Relaxed point defects in Tl2Si2O5 (Fm-3m)

Each is one defect in a periodic cell, named by the atoms that it adds and removes. Nearby atoms may have rearranged, and its site needn't be the most stable one. Unless it was free, the lattice is the bulk crystal's, which may come from another functional.

N in place of one O atom (NO39Si16Tl16, charge -1), loosely relaxed in r2SCAN:
72
Lattice="-7.2106 -7.2106 0 7.2106 -7.2106 0 0 0 14.4212" pbc="T T T"
O -5.29 -8.888 0.02
O -5.16 -5.561 0.037
Si 5.615 -8.704 1.55
Si -1.533 -12.798 1.562
Si 1.518 -12.822 1.62
Si -5.681 -8.734 1.604
N -0.007 -12.241 1.838
O -0.039 -1.948 1.761
O 5.422 -7.168 2.017
Tl -2.191 -9.523 2.13
O -5.47 -7.198 2.063
Tl -2.188 -4.96 2.147
Tl 2.056 -9.576 2.19
Tl 2.167 -4.994 2.207
O 4.668 -9.683 2.398
O 4.563 -4.719 2.385
O -4.586 -4.763 2.476
O 2.447 -2.504 2.485
O -2.462 -9.695 4.693
O 2.475 -9.731 4.749
O -2.432 -4.723 4.706
Tl -2.138 -12.253 4.796
O 2.511 -4.759 4.755
Tl 4.963 -9.408 4.879
Tl -4.972 -5.08 4.886
Tl -4.954 -9.453 4.957
O 0.012 -8.868 5.174
O 0.036 -5.58 5.201
O -2.022 -7.211 5.522
Si -1.551 -8.769 5.624
O 2.061 -7.243 5.595
Si -1.532 -5.658 5.637
Si 1.563 -8.795 5.668
Si 1.592 -5.683 5.678
O 1.633 -9.262 7.234
O -1.658 -9.231 7.19
O -1.64 -5.199 7.206
O 1.674 -5.22 7.246
Si -1.574 -8.779 8.751
Si 1.531 -8.801 8.791
Si -1.556 -5.661 8.764
Si 1.553 -5.682 8.803
O -2.03 -7.218 8.884
O 2.003 -7.245 8.933
O -0.028 -8.909 9.263
O -0.006 -5.553 9.269
Tl 4.952 -9.421 9.409
Tl 4.986 -5.017 9.43
Tl -4.994 -5.046 9.5
Tl 2.199 -2.243 9.473
O -2.515 -9.704 9.662
O 2.456 -9.731 9.714
O 2.484 -4.762 9.73
O -2.489 -4.734 9.682
O -2.437 -11.91 11.917
O 4.715 -9.655 11.92
O -4.676 -9.684 11.982
O -4.674 -4.73 11.981
Tl 2.207 -9.462 12.241
Tl -2.166 -9.425 12.187
Tl -2.178 -4.947 12.222
O 5.584 -7.178 12.307
Tl 2.282 -4.973 12.271
O -5.513 -7.202 12.406
O 0.015 -2.027 12.622
O 0.044 -12.374 12.725
Si 5.683 -8.728 12.808
Si -1.514 -12.845 12.852
Si -5.65 -8.76 12.866
Si -5.617 -5.648 12.913
O 5.277 -8.822 14.373
O 5.199 -5.561 14.385

N in place of one O atom (NO39Si16Tl16, charge +1, atomic moments summing to 1.4 μB), loosely relaxed in r2SCAN:
72
Lattice="-7.2106 -7.2106 0 7.2106 -7.2106 0 0 0 14.4212" pbc="T T T"
O -1.859 -1.865 0.011
Si -5.698 -5.705 1.51
Si 5.65 -8.765 1.574
Si 5.61 -5.65 1.567
Si 1.568 -1.592 1.568
O -0.021 -12.583 1.893
O -5.316 -7.23 1.889
O 5.301 -7.214 1.911
O -0.003 -1.856 1.918
Tl -2.223 -9.422 2.205
Tl 2.218 -5.005 2.245
Tl 2.307 -9.506 2.313
Tl -2.318 -4.905 2.314
N 2.516 -11.892 2.51
O 4.702 -4.703 2.481
O -2.488 -2.496 2.505
O 2.497 -2.519 2.484
O -2.49 -9.695 4.703
O 2.515 -9.685 4.732
O -2.483 -4.704 4.73
O 2.515 -4.697 4.731
Tl 2.304 -12.106 4.92
Tl -2.2 -12.183 5.003
Tl -4.978 -9.415 5.001
Tl -2.129 -2.141 5.08
O 0.013 -9.078 5.28
O -1.853 -7.2 5.287
O 1.877 -7.195 5.299
O 0.013 -5.319 5.295
Si -1.556 -8.77 5.619
Si 1.562 -8.749 5.647
Si -1.539 -5.647 5.647
Si 1.579 -5.627 5.64
O -1.832 -9.05 7.193
O 1.851 -9.055 7.212
O -1.844 -5.354 7.211
O 1.847 -5.357 7.217
Si -1.564 -8.778 8.78
Si 1.564 -8.774 8.799
Si -1.562 -5.644 8.797
Si 1.566 -5.639 8.799
O 0.001 -9.092 9.106
O -1.863 -7.211 9.098
O 1.862 -7.208 9.113
O 0 -5.328 9.118
Tl 2.23 -12.186 9.401
Tl 4.989 -4.993 9.432
Tl 2.212 -2.223 9.432
Tl -2.207 -2.213 9.457
O -2.503 -9.707 9.682
O 2.499 -9.704 9.707
O -2.501 -4.719 9.707
O 2.5 -4.713 9.708
O -4.726 -4.729 11.901
O 4.689 -4.73 11.926
O -2.521 -2.52 11.948
O 2.485 -2.514 11.924
Tl -2.23 -9.442 12.182
Tl 2.197 -9.435 12.192
Tl -2.226 -5.013 12.192
Tl 2.199 -5.005 12.191
O -0.021 -12.564 12.495
O -5.361 -7.23 12.503
O 5.323 -7.231 12.527
O -0.019 -1.896 12.522
Si 1.544 -12.874 12.794
Si 5.624 -5.661 12.827
Si -1.581 -1.584 12.844
Si 1.55 -1.586 12.828
O 1.829 -12.583 14.385
O 5.356 -5.376 14.412
O 1.831 -1.86 14.413

N in place of one O atom (NO39Si16Tl16, atomic moments summing to 0.6 μB), relaxed in r2SCAN:
72
Lattice="-7.2106 -7.2106 0 7.2106 -7.2106 0 0 0 14.4212" pbc="T T T"
O -1.853 -1.879 0.006
Si -5.651 -5.666 1.521
Si 1.574 -1.594 1.531
Si -1.562 -12.854 1.559
Si -1.555 -1.565 1.574
O -5.322 -7.235 1.803
O 0.005 -12.563 1.89
O 5.342 -7.21 1.878
O 0.01 -1.876 1.885
Tl -2.212 -9.419 2.202
Tl 2.226 -9.431 2.238
Tl 2.218 -5.011 2.233
Tl -2.45 -4.893 2.322
O -2.495 -11.92 2.464
N 2.516 -11.87 2.501
O -2.476 -2.478 2.518
O 2.509 -2.509 2.454
O -2.483 -9.685 4.71
O 2.536 -9.681 4.749
O -2.474 -4.688 4.746
O 2.524 -4.704 4.74
Tl -2.189 -12.186 4.976
Tl 2.208 -12.191 4.975
Tl -4.983 -9.414 4.965
Tl 4.997 -9.383 5.033
O 0.022 -9.081 5.292
O -1.835 -7.192 5.304
O 1.88 -7.195 5.336
O 0.024 -5.308 5.319
Si -1.542 -8.763 5.621
Si 1.581 -8.764 5.645
Si -1.538 -5.629 5.645
Si 1.586 -5.628 5.651
O 1.834 -9.052 7.225
O -1.814 -9.049 7.2
O -1.821 -5.358 7.222
O 1.855 -5.35 7.232
Si -1.558 -8.779 8.785
Si 1.562 -8.777 8.805
Si -1.553 -5.643 8.802
Si 1.568 -5.642 8.807
O 0 -9.104 9.132
O -1.849 -7.212 9.115
O 1.855 -7.21 9.132
O 0.007 -5.32 9.141
Tl -4.993 -4.992 9.388
Tl 4.995 -4.998 9.429
Tl 2.205 -2.231 9.41
Tl -2.219 -2.225 9.46
O -2.51 -9.708 9.677
O 2.503 -9.706 9.706
O -2.499 -4.723 9.708
O 2.509 -4.72 9.714
O -4.725 -4.752 11.89
O 4.675 -4.744 11.923
O 2.473 -2.531 11.894
O 4.673 -9.734 11.95
Tl -2.246 -9.453 12.187
Tl 2.18 -9.471 12.203
Tl -2.244 -5.023 12.202
Tl 2.187 -5.02 12.193
O -0.028 -12.573 12.443
O -5.377 -7.251 12.474
O 5.321 -7.239 12.525
O -0.032 -1.917 12.492
Si -5.677 -5.681 12.78
Si 5.628 -5.668 12.818
Si -1.589 -1.595 12.845
Si 1.537 -1.605 12.804
O -1.816 -12.57 14.399
O 1.788 -12.6 14.356
O 1.835 -1.902 14.376
